Relaxed structures from a DFT study of Ti at the Σ11 (113)[1-10] symmetric tilt grain boundary in fcc Ir

They can include metastable forms and reference structures, such as a clean host or a free molecule. Learned potentials proposed many of the starting structures, and made any amorphous part.

A slab (Ir153Ti), relaxed in r2SCAN with the first 21 atoms held:
154
Lattice="9.5158 -4.5086 0 0 9.0173 0 0 0 37.1" pbc="T T F"
Ir 2.036 0.199 17.839
Ir 4.755 0.199 17.839
Ir 7.474 0.199 17.839
Ir 0.677 4.708 17.839
Ir 3.396 4.707 17.839
Ir 6.114 4.707 17.839
Ir 8.833 4.707 17.839
Ir 7.474 -2.278 19.133
Ir 0.677 2.231 19.133
Ir 3.396 2.231 19.133
Ir 6.114 2.231 19.133
Ir 8.833 2.231 19.133
Ir 2.036 6.739 19.133
Ir 4.755 6.739 19.133
Ir 2.036 0.206 20.416
Ir 4.755 0.206 20.416
Ir 7.474 0.206 20.416
Ir 0.677 4.715 20.416
Ir 3.396 4.715 20.416
Ir 6.114 4.715 20.416
Ir 8.833 4.715 20.416
Ir 4.755 -2.205 6.492
Ir 7.474 -2.205 6.492
Ir 0.677 2.304 6.492
Ir 3.395 2.304 6.492
Ir 6.114 2.304 6.492
Ir 8.833 2.304 6.492
Ir 2.036 6.813 6.492
Ir 0.674 -0.183 7.388
Ir 3.393 -0.183 7.388
Ir 6.112 -0.183 7.388
Ir 8.831 -0.183 7.388
Ir 2.033 4.326 7.388
Ir 4.752 4.326 7.388
Ir 7.471 4.326 7.388
Ir 6.114 -2.699 8.665
Ir 8.833 -2.699 8.665
Ir 2.036 1.81 8.665
Ir 4.755 1.81 8.665
Ir 7.473 1.81 8.665
Ir 0.676 6.319 8.665
Ir 3.395 6.319 8.665
Ir 2.037 -0.619 9.791
Ir 4.756 -0.619 9.792
Ir 7.475 -0.619 9.792
Ir 0.678 3.89 9.792
Ir 3.397 3.89 9.792
Ir 6.116 3.89 9.791
Ir 8.834 3.89 9.792
Ir 7.473 -3.078 10.942
Ir 0.676 1.43 10.942
Ir 3.394 1.43 10.942
Ir 6.113 1.43 10.942
Ir 8.832 1.43 10.942
Ir 2.035 5.939 10.942
Ir 4.754 5.939 10.942
Ir 3.395 -1.029 12.097
Ir 6.113 -1.029 12.097
Ir 8.832 -1.029 12.097
Ir 2.035 3.48 12.097
Ir 4.754 3.48 12.097
Ir 7.473 3.48 12.097
Ir 0.676 7.989 12.097
Ir 8.833 -3.486 13.275
Ir 2.036 1.023 13.275
Ir 4.755 1.023 13.275
Ir 7.474 1.023 13.275
Ir 0.677 5.531 13.275
Ir 3.396 5.532 13.275
Ir 6.114 5.531 13.275
Ir 4.755 -1.439 14.424
Ir 7.473 -1.439 14.425
Ir 0.676 3.069 14.425
Ir 3.395 3.069 14.425
Ir 6.114 3.069 14.424
Ir 8.833 3.069 14.424
Ir 2.036 7.578 14.424
Ir 0.676 0.616 15.578
Ir 3.394 0.616 15.578
Ir 6.113 0.617 15.577
Ir 8.832 0.616 15.578
Ir 2.035 5.125 15.578
Ir 4.754 5.125 15.578
Ir 7.473 5.125 15.577
Ir 6.116 -1.842 16.788
Ir 8.834 -1.842 16.787
Ir 2.037 2.667 16.787
Ir 4.756 2.667 16.787
Ir 7.475 2.667 16.788
Ir 0.678 7.175 16.787
Ir 3.396 7.175 16.787
Ir 6.113 -1.837 21.467
Ir 8.834 -1.836 21.47
Ir 2.037 2.671 21.471
Ir 4.755 2.672 21.469
Ir 7.475 2.672 21.467
Ir 0.678 7.18 21.469
Ir 3.395 7.18 21.469
Ir 0.677 0.624 22.689
Ir 3.395 0.624 22.69
Ir 6.111 0.623 22.687
Ir 8.833 0.62 22.686
Ir 2.036 5.132 22.691
Ir 4.756 5.129 22.687
Ir 7.478 5.132 22.688
Ir 4.753 -1.434 23.814
Ir 7.471 -1.432 23.817
Ir 0.678 3.075 23.82
Ir 3.396 3.075 23.82
Ir 6.117 3.077 23.818
Ir 8.836 3.075 23.813
Ir 2.036 7.589 23.822
Ir 8.82 -3.484 24.985
Ir 2.036 1.034 25.017
Ir 4.766 1.024 24.984
Ir 7.475 1.025 24.996
Ir 0.673 5.535 25.003
Ir 3.398 5.534 25.003
Ir 6.112 5.533 24.996
Ir 3.392 -1.014 26.154
Ir 6.112 -1.024 26.154
Ir 8.835 -1.025 26.157
Ir 2.034 3.491 26.17
Ir 4.75 3.485 26.158
Ir 7.473 3.485 26.154
Ir 0.677 8.002 26.154
Ir 7.477 -3.073 27.302
Ir 0.685 1.449 27.33
Ir 3.387 1.45 27.331
Ir 6.111 1.436 27.302
Ir 8.823 1.449 27.296
Ir 2.036 5.953 27.298
Ir 4.765 5.957 27.297
Ir 4.742 -0.63 28.448
Ir 7.473 -0.644 28.434
Ir 6.115 3.864 28.436
Ir 8.845 3.88 28.447
Ir 2.035 -0.62 28.456
Ir 0.685 3.859 28.452
Ir 3.384 3.859 28.453
Ir 0.662 6.364 29.631
Ir 3.408 6.363 29.63
Ir 8.812 -2.656 29.68
Ir 6.085 -2.638 29.719
Ir 4.773 1.85 29.677
Ir 7.498 1.872 29.72
Ti 2.038 1.878 29.77
Ir 8.86 -0.162 30.617
Ir 0.697 -0.131 30.64
Ir 3.372 -0.134 30.64
Ir 6.133 -0.145 30.612
Ir 4.725 4.345 30.616
Ir 7.455 4.364 30.613
Ir 2.032 4.386 30.655

A slab (Ir153Ti), relaxed in r2SCAN with the first 21 atoms held:
154
Lattice="9.5158 -4.5086 0 0 9.0173 0 0 0 37.1" pbc="T T F"
Ir 2.036 0.199 17.839
Ir 4.755 0.199 17.839
Ir 7.474 0.199 17.839
Ir 0.677 4.708 17.839
Ir 3.396 4.707 17.839
Ir 6.114 4.707 17.839
Ir 8.833 4.707 17.839
Ir 7.474 -2.278 19.133
Ir 0.677 2.231 19.133
Ir 3.396 2.231 19.133
Ir 6.114 2.231 19.133
Ir 8.833 2.231 19.133
Ir 2.036 6.739 19.133
Ir 4.755 6.739 19.133
Ir 2.036 0.206 20.416
Ir 4.755 0.206 20.416
Ir 7.474 0.206 20.416
Ir 0.677 4.715 20.416
Ir 3.396 4.715 20.416
Ir 6.114 4.715 20.416
Ir 8.833 4.715 20.416
Ir 4.755 -2.203 6.491
Ir 7.473 -2.203 6.491
Ir 0.677 2.305 6.491
Ir 3.395 2.305 6.491
Ir 6.114 2.305 6.491
Ir 8.833 2.305 6.491
Ir 2.036 6.814 6.491
Ir 0.674 -0.181 7.388
Ir 3.393 -0.181 7.388
Ir 6.112 -0.181 7.388
Ir 8.83 -0.181 7.388
Ir 2.033 4.327 7.388
Ir 4.752 4.327 7.388
Ir 7.471 4.327 7.388
Ir 6.114 -2.697 8.664
Ir 8.833 -2.697 8.664
Ir 2.036 1.811 8.665
Ir 4.754 1.811 8.664
Ir 7.473 1.811 8.665
Ir 0.676 6.32 8.664
Ir 3.395 6.32 8.664
Ir 2.037 -0.618 9.791
Ir 4.756 -0.617 9.791
Ir 7.475 -0.617 9.791
Ir 0.678 3.891 9.791
Ir 3.397 3.891 9.791
Ir 6.115 3.891 9.791
Ir 8.834 3.891 9.791
Ir 7.473 -3.077 10.942
Ir 0.675 1.431 10.942
Ir 3.394 1.431 10.942
Ir 6.113 1.431 10.942
Ir 8.832 1.431 10.942
Ir 2.035 5.94 10.942
Ir 4.754 5.94 10.942
Ir 3.394 -1.028 12.097
Ir 6.113 -1.028 12.097
Ir 8.832 -1.028 12.097
Ir 2.035 3.481 12.097
Ir 4.754 3.481 12.097
Ir 7.473 3.481 12.097
Ir 0.676 7.989 12.097
Ir 8.833 -3.485 13.275
Ir 2.036 1.024 13.275
Ir 4.755 1.024 13.275
Ir 7.474 1.024 13.275
Ir 0.677 5.532 13.275
Ir 3.396 5.532 13.275
Ir 6.114 5.532 13.275
Ir 4.755 -1.439 14.424
Ir 7.473 -1.439 14.424
Ir 0.676 3.07 14.424
Ir 3.395 3.07 14.424
Ir 6.114 3.07 14.424
Ir 8.832 3.07 14.424
Ir 2.036 7.579 14.426
Ir 0.675 0.617 15.578
Ir 3.395 0.617 15.578
Ir 6.114 0.617 15.578
Ir 8.832 0.617 15.577
Ir 2.035 5.125 15.578
Ir 4.754 5.126 15.577
Ir 7.473 5.126 15.577
Ir 6.115 -1.842 16.788
Ir 8.834 -1.842 16.788
Ir 2.037 2.667 16.788
Ir 4.756 2.667 16.787
Ir 7.475 2.667 16.788
Ir 0.678 7.176 16.786
Ir 3.396 7.176 16.786
Ir 6.118 -1.834 21.476
Ir 8.836 -1.838 21.47
Ir 2.036 2.671 21.466
Ir 4.752 2.671 21.47
Ir 7.47 2.674 21.476
Ir 0.676 7.18 21.468
Ir 3.396 7.18 21.467
Ir 0.678 0.622 22.69
Ir 3.394 0.621 22.691
Ir 6.114 0.622 22.688
Ir 8.832 0.622 22.688
Ir 2.037 5.129 22.69
Ir 4.756 5.131 22.688
Ir 7.474 5.13 22.688
Ir 4.754 -1.435 23.814
Ir 7.478 -1.433 23.818
Ir 0.681 3.076 23.82
Ir 3.391 3.077 23.819
Ir 6.111 3.076 23.818
Ir 8.834 3.074 23.815
Ir 2.037 7.583 23.814
Ir 8.836 -3.482 25
Ir 2.036 1.032 25.013
Ir 4.752 1.026 25
Ir 7.472 1.03 25.002
Ir 0.675 5.534 25.007
Ir 3.397 5.534 25.007
Ir 6.116 5.539 25.001
Ir 3.394 -1.025 26.147
Ir 8.814 -1.027 26.128
Ir 4.771 3.482 26.128
Ir 0.675 7.993 26.148
Ir 6.111 -1.026 26.157
Ir 2.035 3.493 26.155
Ir 7.475 3.483 26.156
Ir 7.482 -3.074 27.317
Ir 6.107 1.435 27.317
Ir 8.83 1.432 27.311
Ir 0.676 1.459 27.311
Ir 3.397 1.46 27.31
Ir 2.036 5.938 27.321
Ir 4.758 5.941 27.312
Ir 2.036 -0.675 28.428
Ir 4.744 -0.627 28.418
Ir 7.482 -0.634 28.418
Ir 6.105 3.875 28.418
Ir 8.844 3.881 28.42
Ir 0.707 3.892 28.494
Ir 3.366 3.893 28.494
Ir 6.12 -2.617 29.703
Ir 8.852 -2.61 29.741
Ir 2.036 1.847 29.676
Ir 4.736 1.899 29.739
Ir 7.466 1.892 29.704
Ir 0.69 6.36 29.675
Ir 3.382 6.363 29.674
Ir 0.676 -0.151 30.613
Ir 3.396 -0.152 30.612
Ir 6.094 -0.133 30.597
Ir 8.774 -0.137 30.613
Ir 4.813 4.372 30.613
Ir 7.493 4.375 30.597
Ti 2.034 4.239 30.67
